Relaxed structures: I-42m Cu2ZnSiTe4(110) on Pnma CaZrO3(001)

2 cells of Cu2ZnSiTe4(110) on 2 of CaZrO3(001), with [1-10] along [010]; the film is strained by −2.6% and −5.0% in the plane and +3.1% along its normal. The learned potential PET-MAD placed the film on the substrate, for up to three pairs of terminations. DFT then relaxed up to 6 Å on each side of the interface, with the rest of the substrate held and the rest of the film rigid, and the same atoms of each slab alone.

The interface (28 Ca, 24 Cu, 84 O, 12 Si, 48 Te, 12 Zn and 28 Zr atoms), relaxed in r2SCAN+rVV10:
236
Lattice="0 7.9986 0 -11.5311 0 0 0 0 60.48" pbc="T T F"
O -9.502 0.068 7.274
O -3.737 0.068 7.274
O -9.501 3.935 7.276
O -3.736 3.935 7.276
O -5.988 6.001 7.464
O -0.222 6.001 7.464
Ca -8.358 6.002 7.782
Ca -2.593 6.002 7.782
Ca -8.416 2.001 7.996
Ca -2.65 2.001 7.996
O -6.036 2.001 8.062
O -0.271 2.001 8.062
Zr -11.254 4.067 8.102
Zr -5.488 4.067 8.102
Zr -11.253 7.933 8.101
Zr -5.488 7.933 8.101
O -7.439 4.366 9.204
O -1.674 4.366 9.204
O -7.438 7.634 9.205
O -1.673 7.634 9.205
O -10.501 4.343 9.907
O -4.735 4.343 9.907
O -10.501 7.654 9.906
O -4.735 7.654 9.906
O -8.932 2 10.229
O -3.167 2 10.229
Zr -8.607 0.001 10.835
Zr -2.842 0.001 10.835
Zr -8.607 3.998 10.836
Zr -2.842 3.998 10.836
Ca -6.085 5.999 10.819
Ca -0.319 5.999 10.819
Ca -11.206 2 10.993
Ca -5.441 2 10.993
O -8.41 5.999 11.448
O -2.644 5.999 11.448
O -6.944 0.486 11.99
O -1.178 0.486 11.99
O -6.945 3.514 11.991
O -1.179 3.514 11.991
O -9.799 0.454 12.555
O -4.034 0.454 12.555
O -9.799 3.545 12.555
O -4.034 3.545 12.555
O -11.292 5.999 13.054
O -5.527 5.999 13.054
Ca -8.346 2 13.577
Ca -2.581 2 13.577
Zr -5.766 0 13.652
Zr 0 0 13.652
Zr -5.766 3.999 13.652
Zr 0 3.999 13.652
Ca -8.95 5.999 13.727
Ca -3.185 5.999 13.727
O -6.004 2 14.249
O -0.239 2 14.249
O -7.497 4.454 14.748
O -1.732 4.454 14.748
O -7.497 7.544 14.748
O -1.732 7.544 14.748
O -10.38 4.454 15.341
O -4.615 4.454 15.341
O -10.38 7.544 15.341
O -4.615 7.544 15.341
O -8.887 2 15.84
O -3.122 2 15.84
Zr -8.648 0 16.438
Zr -2.883 0 16.438
Zr -8.648 3.999 16.438
Zr -2.883 3.999 16.438
Ca -6.067 5.999 16.363
Ca -0.302 5.999 16.363
Ca -11.229 2 16.512
Ca -5.464 2 16.512
O -8.409 5.999 17.035
O -2.644 5.999 17.035
O -6.916 0.454 17.534
O -1.151 0.454 17.534
O -6.916 3.545 17.534
O -1.151 3.545 17.534
O -9.799 0.454 18.127
O -4.034 0.454 18.127
O -9.799 3.545 18.127
O -4.034 3.545 18.127
O -11.292 5.999 18.626
O -5.527 5.999 18.626
Ca -8.346 2 19.149
Ca -2.581 2 19.149
Zr -5.766 0 19.223
Zr 0 0 19.223
Zr -5.766 3.999 19.223
Zr 0 3.999 19.223
Ca -8.95 5.999 19.298
Ca -3.185 5.999 19.298
O -6.004 2 19.821
O -0.239 2 19.821
O -7.497 4.454 20.32
O -1.732 4.454 20.32
O -7.497 7.544 20.32
O -1.732 7.544 20.32
O -10.354 4.478 20.901
O -4.587 4.456 20.903
O -4.579 7.544 20.912
O -10.368 7.563 20.923
O -8.903 2.004 21.437
O -3.093 1.986 21.421
Ca -6.045 5.99 21.927
Ca -0.29 6.029 21.949
Zr -8.661 0.006 22.035
Zr -2.865 0.006 22.04
Ca -11.21 1.951 22.02
Ca -5.406 1.993 22.044
Zr -8.653 3.999 22.01
Zr -2.905 3.995 22.027
O -8.365 6.002 22.574
O -2.58 5.982 22.625
O -6.775 0.343 22.942
O -6.8 3.6 22.947
O -1.006 3.621 22.915
O -0.987 0.34 22.983
O -4.014 3.514 23.694
O -9.686 0.347 23.795
O -3.966 0.31 23.768
O -9.755 3.748 23.764
O -5.383 5.935 24.308
O -11.356 6.024 24.483
Zr -0.203 3.969 24.646
Zr -5.937 3.922 24.711
Ca -8.987 5.991 24.747
Zr -5.93 7.971 24.663
Zr -0.203 0.103 24.832
Ca -3.045 6.104 24.847
Ca -3.178 1.985 25.235
Ca -8.911 2.107 25.179
O -5.679 1.919 25.275
O -11.295 2.092 25.273
O -7.68 4.233 25.646
O -1.908 4.146 25.675
O -1.938 7.987 25.678
O -7.435 7.362 25.763
Cu -6.945 5.733 26.846
Te -4.569 4.554 27.474
Te -9.947 7.852 27.463
Cu -1.877 4.233 27.602
Te -1.915 1.982 28.907
Te -7.586 2.234 28.975
Te -1.956 6.424 28.976
Si -0.11 0.153 29.195
Te -7.665 5.996 29.277
Si -6.005 4.133 29.456
Zn -6.432 0.157 29.885
Zn -1.048 4.202 30.04
Cu -8.71 2.115 31.263
Cu -2.878 2.165 31.255
Cu -2.921 6.025 31.283
Te -10.367 0.21 31.387
Te -4.459 0.112 31.539
Te -10.393 4.097 31.462
Te -4.495 4.075 31.467
Cu -8.953 6.16 31.46
Si -6.001 0.12 33.573
Zn -0.242 0.115 33.569
Te -7.573 2.062 33.573
Te -1.797 2.172 33.572
Zn -6.008 4.114 33.569
Si -0.235 4.12 33.573
Te -1.807 6.061 33.573
Te -7.563 6.171 33.572
Te -4.583 0.137 35.673
Cu -8.847 2.132 35.746
Cu -3.079 2.137 35.74
Te -10.349 4.137 35.673
Cu -8.845 6.137 35.74
Cu -3.081 6.131 35.746
Te -10.355 0.137 35.811
Te -4.59 4.136 35.811
Zn -6.008 0.115 37.909
Si -0.235 0.12 37.914
Te -1.807 2.062 37.914
Te -7.563 2.172 37.912
Si -6.001 4.12 37.914
Zn -0.242 4.114 37.909
Te -7.573 6.061 37.914
Te -1.797 6.171 37.912
Te -10.349 0.137 40.014
Te -4.583 4.137 40.014
Cu -8.845 2.137 40.08
Cu -3.081 2.132 40.087
Cu -8.847 6.131 40.087
Cu -3.079 6.137 40.08
Te -4.59 0.137 40.152
Te -10.355 4.136 40.152
Zn -0.242 0.115 42.25
Zn -6.008 4.114 42.25
Si -6.001 0.12 42.254
Te -7.573 2.062 42.254
Te -1.797 2.172 42.253
Si -0.235 4.12 42.254
Te -1.807 6.061 42.254
Te -7.563 6.171 42.253
Te -4.583 0.137 44.354
Cu -8.847 2.132 44.428
Cu -3.079 2.137 44.421
Te -10.349 4.137 44.354
Cu -8.845 6.137 44.421
Cu -3.081 6.131 44.428
Te -10.355 0.137 44.493
Te -4.59 4.136 44.493
Zn -6.008 0.115 46.591
Si -0.235 0.12 46.595
Te -1.807 2.062 46.595
Te -7.563 2.172 46.594
Si -6.001 4.12 46.595
Zn -0.242 4.114 46.591
Te -7.573 6.061 46.595
Te -1.797 6.171 46.594
Te -10.262 0.097 48.615
Te -4.496 4.097 48.615
Cu -8.9 2.207 48.711
Cu -3.135 6.206 48.711
Te -4.652 0.186 48.869
Cu -2.896 2.034 48.93
Te -10.418 4.185 48.869
Cu -8.662 6.033 48.93
Zn -0.711 0.347 50.222
Zn -6.477 4.346 50.222
Te -7.555 2.095 50.836
Te -1.79 6.094 50.836
Si -5.983 0.101 51.073
Si -0.217 4.101 51.073
Te -1.946 2.278 51.279
Te -7.712 6.277 51.279
Cu -9.143 2.86 52.489
Cu -3.377 6.859 52.489
Te -4.927 0.513 53.256
Te -10.693 4.512 53.256

The strained slab of I-42m Cu2ZnSiTe4(110) alone (24 Cu, 12 Si, 48 Te and 12 Zn atoms), relaxed in r2SCAN+rVV10:
96
Lattice="0 7.9986 0 -11.5311 0 0 0 0 40.32" pbc="T T F"
Te -10.016 0.185 7.164
Te -4.621 4.841 7.241
Cu -2.351 4.091 7.917
Te -7.657 2.234 8.793
Te -1.878 1.839 8.882
Te -7.787 5.99 8.941
Te -1.712 6.363 8.978
Si -11.409 0.171 9.075
Si -6.043 4.151 9.209
Cu -4.706 6.227 9.479
Zn -6.541 0.124 9.651
Zn -0.817 4.051 9.885
Cu -8.642 2.105 11.139
Cu -2.844 2.226 11.167
Cu -2.941 6.102 11.214
Cu -8.785 6.181 11.241
Te -10.272 0.196 11.331
Te -4.508 0.21 11.345
Te -4.53 4.094 11.302
Te -10.269 4.114 11.405
Si -5.972 0.125 13.46
Zn -0.213 0.119 13.456
Te -7.544 2.067 13.46
Te -1.768 2.177 13.459
Zn -5.979 4.119 13.456
Si -0.206 4.125 13.46
Te -1.778 6.066 13.46
Te -7.534 6.176 13.459
Te -4.554 0.142 15.56
Cu -8.818 2.137 15.633
Cu -3.05 2.142 15.627
Te -10.32 4.142 15.56
Cu -8.816 6.142 15.627
Cu -3.052 6.136 15.633
Te -10.327 0.142 15.698
Te -4.561 4.141 15.698
Zn -5.979 0.119 17.796
Si -0.206 0.125 17.801
Te -1.778 2.067 17.8
Te -7.534 2.177 17.799
Si -5.972 4.125 17.801
Zn -0.213 4.119 17.796
Te -7.544 6.066 17.8
Te -1.768 6.176 17.799
Te -10.32 0.142 19.901
Te -4.554 4.142 19.901
Te -4.561 0.142 20.039
Cu -8.816 2.142 19.967
Cu -3.052 2.137 19.974
Te -10.327 4.141 20.039
Cu -8.818 6.136 19.974
Cu -3.05 6.142 19.967
Si -5.972 0.125 22.141
Zn -0.213 0.119 22.137
Te -7.544 2.067 22.141
Te -1.768 2.177 22.14
Zn -5.979 4.119 22.137
Si -0.206 4.125 22.141
Te -1.778 6.066 22.141
Te -7.534 6.176 22.14
Te -4.554 0.142 24.241
Te -10.32 4.142 24.241
Cu -8.818 2.137 24.314
Cu -3.05 2.142 24.308
Cu -8.816 6.142 24.308
Cu -3.052 6.136 24.314
Te -10.327 0.142 24.379
Te -4.561 4.141 24.379
Zn -5.979 0.119 26.477
Si -0.206 0.125 26.482
Te -1.778 2.067 26.482
Te -7.534 2.177 26.48
Si -5.972 4.125 26.482
Zn -0.213 4.119 26.477
Te -7.544 6.066 26.482
Te -1.768 6.176 26.48
Te -10.233 0.102 28.501
Te -4.467 4.102 28.501
Cu -8.871 2.212 28.598
Cu -3.106 6.211 28.598
Te -4.623 0.191 28.756
Cu -2.867 2.038 28.817
Te -10.389 4.19 28.756
Cu -8.633 6.038 28.817
Zn -0.682 0.352 30.109
Zn -6.448 4.351 30.109
Te -7.526 2.099 30.723
Te -1.761 6.099 30.723
Si -5.954 0.106 30.96
Si -0.189 4.105 30.96
Te -1.917 2.283 31.166
Te -7.683 6.282 31.166
Cu -9.114 2.865 32.376
Cu -3.349 6.864 32.376
Te -4.898 0.518 33.143
Te -10.664 4.517 33.143
